Relaxed surfaces of Si3Ru4Zn2 (I4/mmm)

Miller indices refer to the conventional cell with roughly a = 2.9 Å, c = 26.9 Å. A slab's termination, or an adsorbate's site, needn't be the most stable one. Unless it was free, the lattice is the bulk crystal's, which may come from another functional.

A (001) slab with CO added as an adsorbate (1 C, 1 O, 20 Ru, 15 Si and 10 Zn atoms), relaxed in r2SCAN with the first 25 atoms held:
47
Lattice="2.918 5.8359 0 -5.8359 2.918 0 0 0 26.2875" pbc="T T F"
Zn 0 0 6.04
Zn -2.918 2.918 6.04
Zn 0 2.918 6.04
Zn -2.918 5.836 6.04
Zn 0 5.836 6.04
Ru -1.459 1.459 7.612
Ru -4.377 4.377 7.612
Ru -1.459 4.377 7.612
Ru 1.459 4.377 7.612
Ru -1.459 7.295 7.612
Si 0 0 8.909
Si -2.918 2.918 8.909
Si 0 2.918 8.909
Si -2.918 5.836 8.909
Si 0 5.836 8.909
Ru -1.459 1.459 10.461
Ru -4.377 4.377 10.461
Ru -1.459 4.377 10.461
Ru 1.459 4.377 10.461
Ru -1.459 7.295 10.461
Si 0 0 11.894
Si -2.918 2.918 11.894
Si 0 2.918 11.894
Si -2.918 5.836 11.894
Si 0 5.836 11.894
Ru -4.394 4.382 13.321
Ru -1.464 4.36 13.321
Ru 1.463 4.394 13.321
Ru -1.443 7.29 13.321
Ru -1.459 1.459 13.455
Si -2.919 5.836 14.839
Si -5.824 2.934 14.873
Si -2.931 2.902 14.873
Si -0.017 2.931 14.873
Si 0.016 5.823 14.873
Ru -1.491 4.337 16.147
Ru -4.417 4.408 16.147
Ru 1.49 4.417 16.147
Ru -1.42 7.263 16.147
Ru -1.459 1.459 16.66
Zn -3.087 3.113 17.796
Zn 0.194 3.086 17.795
Zn -0.195 5.668 17.795
Zn -2.919 5.836 17.772
Zn -2.751 8.56 17.794
C -1.459 1.459 18.52
O -1.457 1.458 19.712

A (001) slab with CO added as an adsorbate (1 C, 1 O, 20 Ru, 15 Si and 10 Zn atoms), relaxed in r2SCAN with the first 25 atoms held:
47
Lattice="2.918 5.8359 0 -5.8359 2.918 0 0 0 26.2875" pbc="T T F"
Zn 0 0 6.04
Zn -2.918 2.918 6.04
Zn 0 2.918 6.04
Zn -2.918 5.836 6.04
Zn 0 5.836 6.04
Ru -1.459 1.459 7.612
Ru -4.377 4.377 7.612
Ru -1.459 4.377 7.612
Ru 1.459 4.377 7.612
Ru -1.459 7.295 7.612
Si 0 0 8.909
Si -2.918 2.918 8.909
Si 0 2.918 8.909
Si -2.918 5.836 8.909
Si 0 5.836 8.909
Ru -1.459 1.459 10.461
Ru -4.377 4.377 10.461
Ru -1.459 4.377 10.461
Ru 1.459 4.377 10.461
Ru -1.459 7.295 10.461
Si 0 0 11.894
Si -2.918 2.918 11.894
Si 0 2.918 11.894
Si -2.918 5.836 11.894
Si 0 5.836 11.894
Ru -1.461 1.459 13.331
Ru -4.377 4.378 13.331
Ru -1.46 4.377 13.326
Ru 1.458 4.376 13.331
Ru -1.458 7.295 13.331
Si -2.919 2.904 14.883
Si 0.011 2.919 14.883
Si -2.934 5.833 14.883
Si -0.005 5.849 14.883
Si 2.915 5.835 14.872
Ru -1.444 1.449 16.184
Ru -4.389 4.359 16.184
Ru -1.462 4.377 16.159
Ru 1.466 4.394 16.184
Ru -1.48 7.304 16.184
Zn -2.907 2.905 17.747
Zn 0.009 2.932 17.746
Zn -2.933 5.821 17.747
Zn -0.019 5.848 17.746
Zn 2.913 5.836 17.876
C -2.917 8.734 19.893
O -2.908 8.713 21.03

A (001) slab (20 Ru, 15 Si and 10 Zn atoms), relaxed in r2SCAN with the first 25 atoms held:
45
Lattice="2.918 5.8359 0 -5.8359 2.918 0 0 0 26.2875" pbc="T T F"
Zn 0 0 6.04
Zn -2.918 2.918 6.04
Zn 0 2.918 6.04
Zn -2.918 5.836 6.04
Zn 0 5.836 6.04
Ru -1.459 1.459 7.612
Ru -4.377 4.377 7.612
Ru -1.459 4.377 7.612
Ru 1.459 4.377 7.612
Ru -1.459 7.295 7.612
Si 0 0 8.909
Si -2.918 2.918 8.909
Si 0 2.918 8.909
Si -2.918 5.836 8.909
Si 0 5.836 8.909
Ru -1.459 1.459 10.461
Ru -4.377 4.377 10.461
Ru -1.459 4.377 10.461
Ru 1.459 4.377 10.461
Ru -1.459 7.295 10.461
Si 0 0 11.894
Si -2.918 2.918 11.894
Si 0 2.918 11.894
Si -2.918 5.836 11.894
Si 0 5.836 11.894
Ru -1.459 1.459 13.33
Ru -4.377 4.377 13.331
Ru -1.459 4.377 13.331
Ru 1.458 4.377 13.331
Ru -1.46 7.295 13.331
Si -0.001 0 14.878
Si -2.919 2.918 14.879
Si -0.001 2.918 14.879
Si -2.919 5.836 14.879
Si 0 5.836 14.878
Ru -1.459 1.459 16.181
Ru -4.378 4.377 16.181
Ru -1.46 4.377 16.181
Ru 1.459 4.377 16.181
Ru -1.459 7.294 16.181
Zn 0 0 17.752
Zn -2.919 2.919 17.754
Zn 0 2.919 17.753
Zn -2.919 5.836 17.752
Zn -0.001 5.835 17.753
